Relaxed structures: Fm-3m CdO(100) on Pmc21 ScAlN2(010) [wurtzite (10-10)]

3 cells of CdO(100) on 2 of ScAlN2(010), with [011] along [100]; the film is strained by −0.2% and −1.1% in the plane and +0.9% along its normal. The learned potential PET-MAD placed the film on the substrate, for up to three pairs of terminations. DFT then relaxed up to 6 Å on each side of the interface, with the rest of the substrate held and the rest of the film rigid, and the same atoms of each slab alone.

The interface (16 Al, 30 Cd, 32 N, 30 O and 16 Sc atoms), relaxed in r2SCAN+rVV10:
124
Lattice="3.3217 0 0 0 9.8678 0 0 0 60.48" pbc="T T F"
Sc 3.316 4.903 7.628
Sc 3.316 9.837 7.628
N 3.315 2.862 7.653
N 3.315 7.796 7.653
Al 1.654 2.433 8.49
Al 1.654 7.367 8.49
N 1.654 0.511 8.635
N 1.654 5.445 8.635
N 1.655 2.97 10.304
N 1.655 7.904 10.304
Al 1.656 4.844 10.424
Al 1.656 9.778 10.424
N 3.317 0.309 11.329
N 3.317 5.243 11.329
Sc 3.318 2.473 11.377
Sc 3.318 7.407 11.377
Sc 0 0.003 13.446
Sc 0 4.937 13.446
N 0 2.775 13.494
N 0 7.709 13.494
Al 1.661 2.375 14.421
Al 1.661 7.309 14.421
N 1.661 0.497 14.54
N 1.661 5.431 14.54
N 1.661 2.964 16.192
N 1.661 7.898 16.192
Al 1.661 4.842 16.311
Al 1.661 9.776 16.311
N 0 0.308 17.238
N 0 5.242 17.238
Sc 0 2.47 17.286
Sc 0 7.404 17.286
Sc 0 0.003 19.361
N 0 2.775 19.409
Sc 0 4.937 19.361
N 0 7.709 19.409
Al 1.661 2.375 20.336
Al 1.661 7.309 20.336
N 1.661 0.497 20.455
N 1.661 5.431 20.455
N 1.661 2.964 22.108
N 1.661 7.898 22.108
Al 1.661 4.842 22.226
Al 1.661 9.776 22.226
N 0 0.308 23.154
Sc 0 2.47 23.201
N 0 5.242 23.154
Sc 0 7.404 23.201
Sc 3.3 0.014 25.255
N 3.313 2.811 25.333
Sc 3.301 4.944 25.286
N 3.317 7.702 25.3
Al 1.658 7.273 26.214
N 1.635 0.564 26.306
Al 1.656 2.447 26.276
N 1.635 5.398 26.395
N 1.7 7.929 27.932
Al 1.643 9.785 28.026
N 1.691 2.983 28.114
Al 1.622 4.928 28.247
N 3.272 0.243 28.939
N 3.251 5.473 29.089
Sc 0.101 7.605 29.062
Sc 0.087 2.332 29.154
O 0.868 7.994 31.095
Cd 2.578 9.818 31.127
O 0.722 1.92 31.168
Cd 2.432 6.241 31.314
Cd 2.395 3.329 31.739
O 0.788 4.829 31.877
O 2.456 9.823 33.444
Cd 0.801 8.164 33.617
Cd 0.786 1.539 33.806
O 2.457 6.634 33.86
O 2.444 3.116 33.969
Cd 0.783 4.951 34.005
O 0.789 1.603 36.208
Cd 2.45 3.248 36.208
O 0.789 4.893 36.208
Cd 2.45 6.537 36.208
O 0.789 8.182 36.208
Cd 2.45 9.826 36.208
Cd 0.789 1.603 38.583
O 2.45 3.248 38.583
Cd 0.789 4.893 38.583
O 2.45 6.537 38.583
Cd 0.789 8.182 38.583
O 2.45 9.826 38.583
O 0.789 1.603 40.957
Cd 2.45 3.248 40.957
O 0.789 4.893 40.957
Cd 2.45 6.537 40.957
O 0.789 8.182 40.957
Cd 2.45 9.826 40.957
Cd 0.789 1.603 43.332
O 2.45 3.248 43.332
Cd 0.789 4.893 43.332
O 2.45 6.537 43.332
Cd 0.789 8.182 43.332
O 2.45 9.826 43.332
O 0.789 1.603 45.706
Cd 2.45 3.248 45.706
O 0.789 4.893 45.706
Cd 2.45 6.537 45.706
O 0.789 8.182 45.706
Cd 2.45 9.826 45.706
Cd 0.789 1.603 48.08
O 2.45 3.248 48.08
Cd 0.789 4.893 48.08
O 2.45 6.537 48.08
Cd 0.789 8.182 48.08
O 2.45 9.826 48.08
O 0.789 1.603 50.421
Cd 2.45 3.247 50.433
O 0.789 4.892 50.421
Cd 2.45 6.536 50.433
O 0.789 8.181 50.421
Cd 2.45 9.825 50.433
Cd 0.789 1.601 52.77
O 2.448 3.246 52.775
Cd 0.789 4.891 52.77
O 2.448 6.535 52.775
Cd 0.789 8.18 52.77
O 2.448 9.824 52.775

The strained slab of Fm-3m CdO(100) alone (30 Cd and 30 O atoms), relaxed in r2SCAN+rVV10:
60
Lattice="3.3217 0 0 0 9.8678 0 0 0 34.56" pbc="T T F"
O 0.771 1.709 6.64
O 0.773 4.998 6.64
O 0.771 8.287 6.64
Cd 2.432 0.064 6.656
Cd 2.433 3.354 6.657
Cd 2.433 6.643 6.656
O 2.432 0.065 8.994
Cd 0.771 1.71 8.993
O 2.433 3.354 8.994
Cd 0.772 4.999 8.993
O 2.432 6.643 8.994
Cd 0.771 8.288 8.993
Cd 2.433 0.065 11.344
O 0.772 1.71 11.344
Cd 2.433 3.355 11.344
O 0.772 4.999 11.344
Cd 2.433 6.644 11.344
O 0.772 8.289 11.344
O 2.433 0.065 13.718
Cd 0.772 1.71 13.718
O 2.433 3.355 13.718
Cd 0.772 4.999 13.718
O 2.433 6.644 13.718
Cd 0.772 8.289 13.718
Cd 2.433 0.065 16.093
O 0.772 1.71 16.093
Cd 2.433 3.355 16.093
O 0.772 4.999 16.093
Cd 2.433 6.644 16.093
O 0.772 8.289 16.093
O 2.433 0.065 18.467
Cd 0.772 1.71 18.467
O 2.433 3.355 18.467
Cd 0.772 4.999 18.467
O 2.433 6.644 18.467
Cd 0.772 8.289 18.467
Cd 2.433 0.065 20.841
O 0.772 1.71 20.841
Cd 2.433 3.355 20.841
O 0.772 4.999 20.841
Cd 2.433 6.644 20.841
O 0.772 8.289 20.841
O 2.433 0.065 23.216
Cd 0.772 1.71 23.216
O 2.433 3.355 23.216
Cd 0.772 4.999 23.216
O 2.433 6.644 23.216
Cd 0.772 8.289 23.216
Cd 2.432 0.064 25.569
O 0.772 1.71 25.556
Cd 2.432 3.353 25.569
O 0.772 4.999 25.556
Cd 2.432 6.643 25.569
O 0.772 8.288 25.556
O 2.43 0.064 27.91
Cd 0.771 1.708 27.906
O 2.43 3.353 27.91
Cd 0.771 4.997 27.906
O 2.43 6.642 27.91
Cd 0.771 8.287 27.906
